Relaxed structures from a DFT study of a Ge dangling bond (backed by three Ge) near the interface of nitrided GeO2 on Ge(001)

They can include metastable forms and reference structures, such as a clean host or a free molecule. Learned potentials proposed many of the starting structures, and made any amorphous part.

A periodic cell (Ge250H7N16O112, charge -1), relaxed in HSE06:
385
Lattice="11.3532 11.3532 0 -11.3532 11.3532 0 0.4159 -0.037 28.0251" pbc="T T T"
O 0.137 6.221 0.224
O -5.813 11.363 0.16
O 5.518 11.378 0.163
O -5.69 16.828 0.219
O 5.656 16.829 0.211
O 0.117 17.586 0.242
Ge -0.843 21.797 0.506
Ge -4.399 6.548 0.809
Ge 4.529 10.041 0.8
Ge -6.844 10.057 0.805
Ge -10.248 12.205 0.82
Ge -4.398 17.909 0.811
Ge 1.192 12.296 0.864
Ge 1.504 7.078 1.041
Ge -0.703 10.592 0.969
Ge -6.879 15.755 1.002
Ge 4.471 15.762 1.009
Ge -1.789 3.529 1.086
Ge -1.795 14.917 1.074
Ge 1.455 18.495 1.072
Ge 7.714 13.224 1.226
Ge -3.651 13.276 1.21
Ge -5.471 8.448 2.079
Ge 5.901 8.454 2.096
Ge 0.205 2.696 2.199
Ge -2.711 5.512 2.248
Ge -8.425 11.308 2.233
Ge 8.88 11.327 2.227
Ge 0.178 14.089 2.229
Ge 0.079 20.154 2.209
Ge 0.158 8.685 2.269
Ge 2.959 11.278 2.253
Ge -2.563 11.412 2.328
Ge -2.701 16.895 2.257
Ge 2.948 5.664 2.395
Ge -5.548 14.205 2.384
Ge 5.818 14.205 2.369
Ge 2.935 17.049 2.37
Ge 7.343 9.896 3.533
Ge -1.261 18.494 3.533
Ge -1.294 7.1 3.554
Ge -4.042 9.863 3.556
Ge 1.53 4.166 3.672
Ge -6.918 7.145 3.66
Ge 4.438 7.148 3.659
Ge -6.983 12.708 3.663
Ge 4.383 12.723 3.663
Ge 1.552 15.544 3.675
Ge -1.203 1.39 3.76
Ge -4.133 4.262 3.812
Ge -9.749 9.912 3.755
Ge 1.614 9.916 3.785
Ge -1.203 12.781 3.815
Ge -4.13 15.627 3.805
Ge 0.127 5.664 5.024
Ge -5.488 11.288 5.014
Ge 5.874 11.282 5.002
Ge 0.122 17.032 5.013
Ge -2.676 19.841 5.045
Ge -2.656 2.816 5.133
Ge -5.539 5.728 5.138
Ge 5.814 5.731 5.143
Ge -8.32 8.507 5.13
Ge -2.676 8.483 5.059
Ge 3.04 8.496 5.148
Ge -8.383 14.139 5.106
Ge 2.971 14.14 5.105
Ge -11.154 11.341 5.162
Ge 0.196 11.344 5.185
Ge -2.673 14.196 5.165
Ge -1.262 4.273 6.515
Ge 1.579 7.038 6.481
Ge -4.099 7.122 6.533
Ge -6.893 9.923 6.514
Ge -1.255 9.898 6.514
Ge 4.467 9.929 6.514
Ge -4.097 12.716 6.489
Ge 7.261 12.717 6.476
Ge -6.963 15.601 6.494
Ge -1.254 15.644 6.522
Ge 4.392 15.603 6.495
Ge 1.585 18.397 6.472
Ge -4.093 18.484 6.528
Ge -1.25 21.253 6.499
Ge -9.773 12.756 6.577
Ge 1.587 12.763 6.586
Ge 2.985 5.645 7.947
Ge -2.67 5.693 7.921
Ge 0.179 8.472 7.905
Ge -8.326 11.327 7.934
Ge -2.672 11.332 7.934
Ge 3.031 11.326 7.937
Ge 8.683 11.329 7.923
Ge -5.526 14.164 7.882
Ge 5.833 14.161 7.875
Ge 2.983 17.002 7.942
Ge -2.673 17.055 7.925
Ge 0.177 19.827 7.896
Ge 0.151 2.849 7.954
Ge -5.508 8.52 7.972
Ge 5.846 8.519 7.971
Ge 0.15 14.206 7.957
Ge -4.11 4.255 9.282
Ge -1.243 7.091 9.341
Ge -9.744 9.877 9.324
Ge 1.61 9.879 9.329
Ge -6.928 12.758 9.328
Ge 4.43 12.76 9.327
Ge -4.109 15.61 9.284
Ge -1.24 18.449 9.34
Ge -1.275 1.418 9.37
Ge 1.575 4.239 9.38
Ge -6.945 7.077 9.371
Ge 4.409 7.078 9.372
Ge -4.077 9.934 9.369
Ge 7.278 9.936 9.365
Ge -1.273 12.774 9.376
Ge 1.578 15.595 9.38
Ge 0.184 11.297 10.727
Ge 5.846 11.361 10.749
Ge 0.182 22.649 10.723
Ge -2.723 2.889 10.754
Ge 0.166 5.687 10.771
Ge -2.656 8.504 10.76
Ge 3.001 8.492 10.825
Ge -5.51 11.362 10.751
Ge -8.345 14.149 10.759
Ge 3.01 14.149 10.758
Ge -2.724 14.245 10.756
Ge -5.501 16.992 10.76
Ge 0.166 17.042 10.77
Ge 5.853 16.991 10.758
Ge 3 19.845 10.823
Ge -2.655 19.859 10.759
Ge -9.743 12.684 12.148
Ge 1.613 12.686 12.149
Ge -1.305 4.329 12.168
Ge -4.07 7.077 12.163
Ge 1.566 7.06 12.246
Ge -6.88 9.933 12.196
Ge -1.224 9.896 12.174
Ge 4.475 9.934 12.195
Ge -4.168 12.838 12.16
Ge 7.186 12.837 12.159
Ge -6.916 15.554 12.168
Ge 4.437 15.554 12.169
Ge -1.303 15.683 12.169
Ge -4.069 18.431 12.162
Ge 1.566 18.413 12.246
Ge -1.224 21.25 12.174
Ge 0.112 2.79 13.412
Ge -2.687 11.412 13.436
Ge 8.665 11.411 13.437
Ge 0.114 14.144 13.412
Ge 3.037 5.588 13.587
Ge -5.455 8.485 13.604
Ge 5.899 8.486 13.602
Ge -8.28 11.334 13.637
Ge 3.075 11.334 13.637
Ge 3.037 16.941 13.589
Ge -2.675 5.763 13.685
Ge 0.118 8.459 13.682
Ge -5.593 14.161 13.704
Ge 5.761 14.16 13.704
Ge -2.674 17.117 13.685
Ge 0.118 19.811 13.682
Ge 1.524 4.098 14.847
Ge 1.524 15.451 14.849
Ge -4.018 10.029 14.904
Ge 7.335 10.029 14.905
Ge -1.312 12.811 14.859
Ge 10.04 12.811 14.859
Ge 4.464 7.04 14.982
Ge 1.641 9.887 14.979
Ge -4.082 15.598 14.996
Ge 7.27 15.598 14.996
Ge 4.463 18.392 14.985
Ge 1.64 21.239 14.979
Ge -6.989 12.73 15.24
Ge 4.366 12.73 15.241
Ge -1.376 7.213 15.282
Ge -1.375 18.566 15.284
Ge 0.201 0.079 16.149
Ge 0.202 11.431 16.15
Ge 0.337 5.702 16.221
Ge 0.337 17.052 16.224
Ge -2.632 2.872 16.342
Ge 2.76 8.133 16.329
Ge -2.631 14.224 16.34
Ge 2.758 19.485 16.33
Ge -5.339 5.793 16.41
Ge 6.014 5.795 16.406
Ge 2.499 2.549 16.509
Ge -2.319 9.273 16.513
Ge 9.035 9.273 16.514
Ge -5.388 11.282 16.487
Ge 5.967 11.281 16.489
Ge 2.501 13.9 16.51
O 1.659 6.796 16.559
O 1.658 18.148 16.561
O -4.139 7.023 16.92
O 7.211 7.027 16.917
N 1.22 1.313 17.179
H -1.705 3.719 17.209
N -0.898 10.297 17.171
N 10.455 10.298 17.171
N 1.223 12.663 17.181
H -1.705 15.071 17.208
O -6.367 10.176 17.472
O 4.984 10.182 17.481
O 0.176 4.771 17.747
O 0.178 16.119 17.75
Ge -4.125 12.954 17.77
Ge 7.229 12.953 17.772
O 5.337 5.257 17.947
N 2.931 3.605 18.014
O 3.191 8.237 18.028
O -5.655 13.845 18.029
O 5.697 13.839 18.036
N 2.933 14.956 18.015
O 5.342 16.605 17.952
O 3.189 19.591 18.03
N -3.27 9.385 18.128
N 8.083 9.386 18.129
Ge -4.034 7.779 18.51
Ge 7.319 7.78 18.51
Ge -6.681 15.13 18.588
Ge 4.673 15.126 18.593
Ge -6.808 9.033 18.718
Ge 4.545 9.032 18.72
Ge 1.523 4.455 18.838
Ge -0.265 9.626 18.775
O -9.989 10.249 18.781
O 1.363 10.246 18.784
Ge -9.804 11.991 18.824
Ge 1.549 11.989 18.827
Ge 1.525 15.807 18.841
Ge -0.264 20.98 18.774
O -0.163 7.892 18.901
O -0.16 19.246 18.901
O -5.617 7.867 19.189
O 5.737 7.868 19.192
O -8.147 12.289 19.249
O 3.202 12.289 19.262
N -3.175 12.49 19.317
N 8.177 12.489 19.32
O -2.996 6.824 19.488
Ge -2.932 10.633 19.489
Ge 8.421 10.633 19.492
O -2.994 18.177 19.483
O 1.853 5.988 19.591
O 1.857 17.341 19.589
O -2.798 4.028 19.84
O -2.795 15.382 19.835
O -1.321 10.225 20.042
O 10.034 10.226 20.042
O 0.451 0.954 20.13
O 0.447 12.307 20.13
O 0.875 3.602 20.203
Ge 0.477 6.886 20.187
O 0.889 14.954 20.211
Ge 0.481 18.24 20.187
O -7.22 9.724 20.25
O 4.127 9.718 20.253
O -6.544 15.142 20.332
O 4.803 15.134 20.337
Ge -2.5 5.595 20.581
O -4.131 10.132 20.633
O 7.225 10.13 20.636
Ge -7.449 11.385 20.575
Ge 3.9 11.378 20.583
Ge -2.906 13.802 20.63
Ge 8.445 13.8 20.634
Ge -2.495 16.949 20.576
O -5.969 12.247 20.821
O 5.381 12.238 20.831
O -0.796 17.232 20.846
O -0.801 5.882 20.852
Ge 0.269 2.321 21.175
Ge 0.27 13.673 21.177
O 1.156 7.857 21.449
Ge -5.969 13.892 21.416
Ge 5.381 13.885 21.421
O 1.16 19.207 21.451
O -1.432 2.352 21.585
O -1.432 13.708 21.585
O -4.259 14.038 21.759
O 7.09 14.036 21.761
O -8.476 11.48 21.96
O 2.876 11.47 21.971
O -3.388 5.695 22.087
O -3.382 17.05 22.083
Ge -4.042 9.994 22.365
Ge 7.313 9.996 22.37
O -3.146 8.494 22.548
O 1.236 2.281 22.641
O 8.212 8.498 22.554
O 1.231 13.624 22.648
O -7.154 13.937 22.718
O 4.197 13.928 22.726
O -5.641 7.344 23.006
O 5.715 7.345 22.99
H -5.423 10.038 22.968
H 5.929 10.033 22.968
O -3.006 11.27 23.006
O 8.338 11.279 23.011
Ge -8.562 12.898 22.977
Ge 2.788 12.891 22.983
Ge -3.916 7.037 23.069
Ge 1.514 7.442 23.096
Ge -3.913 18.391 23.064
Ge 1.508 18.795 23.101
O 1.643 5.674 23.294
O 1.632 17.025 23.302
O 3.063 8.118 23.538
O 3.06 19.461 23.546
O 0.198 8.283 23.898
O 0.191 19.632 23.9
Ge -6.875 7.342 24.234
Ge 4.483 7.348 24.219
O 4.186 5.663 24.585
O -8.382 12.248 24.568
O 2.959 12.238 24.577
O 4.181 17.006 24.586
Ge 2.528 5.143 24.744
O -3.587 6.846 24.744
Ge -2.751 11.383 24.733
Ge 8.602 11.383 24.74
Ge 2.522 16.489 24.746
O -3.599 18.187 24.741
O -1.955 12.89 25.124
O 9.392 12.891 25.134
O 0.5 22.299 25.146
Ge -0.269 9.361 25.184
O -1.937 9.892 25.196
O 9.415 9.89 25.183
O 0.485 10.944 25.195
Ge -0.267 20.724 25.184
O 2.634 3.479 25.253
O 2.633 14.822 25.251
H -4.202 15.429 25.297
H 7.156 15.433 25.276
O -4.377 11.325 25.43
O 6.976 11.319 25.441
N -3.246 4.187 25.6
N -3.248 15.539 25.612
O -1.004 5.872 25.705
O -6.455 8.173 25.714
O 4.907 8.193 25.692
O -1.007 17.217 25.714
Ge -9.299 11.392 25.789
Ge 2.052 11.383 25.8
Ge -2.744 5.879 25.901
O 1.794 6.249 25.862
Ge -2.747 17.235 25.902
O 1.792 17.57 25.886
O -8.669 9.811 26.115
O 2.673 9.806 26.148
O 5.024 13.244 26.171
O -6.317 13.259 26.183
Ge -2.458 14.088 26.326
Ge 8.886 14.091 26.335
Ge 0.268 6.639 26.586
O 0.005 8.376 26.608
Ge -7.92 13.91 26.574
Ge 3.435 13.911 26.571
Ge 0.266 17.985 26.597
O 0.009 19.724 26.598
Ge -4.993 12.27 26.777
Ge 6.361 12.276 26.779
Ge -7.477 8.865 26.979
Ge 3.895 8.861 26.971
N -9.101 12.603 27.132
N 2.242 12.604 27.14
O -1.157 3.388 27.312
O -1.142 14.726 27.307
O -3.035 6.791 27.37
N -3.592 13.195 27.424
N 7.743 13.215 27.435
O -3.044 18.152 27.367
H -0.87 10.276 27.619
O 3.735 3.729 27.834
O 3.076 7.585 27.85
O 3.727 15.052 27.857
O 3.037 18.959 27.859
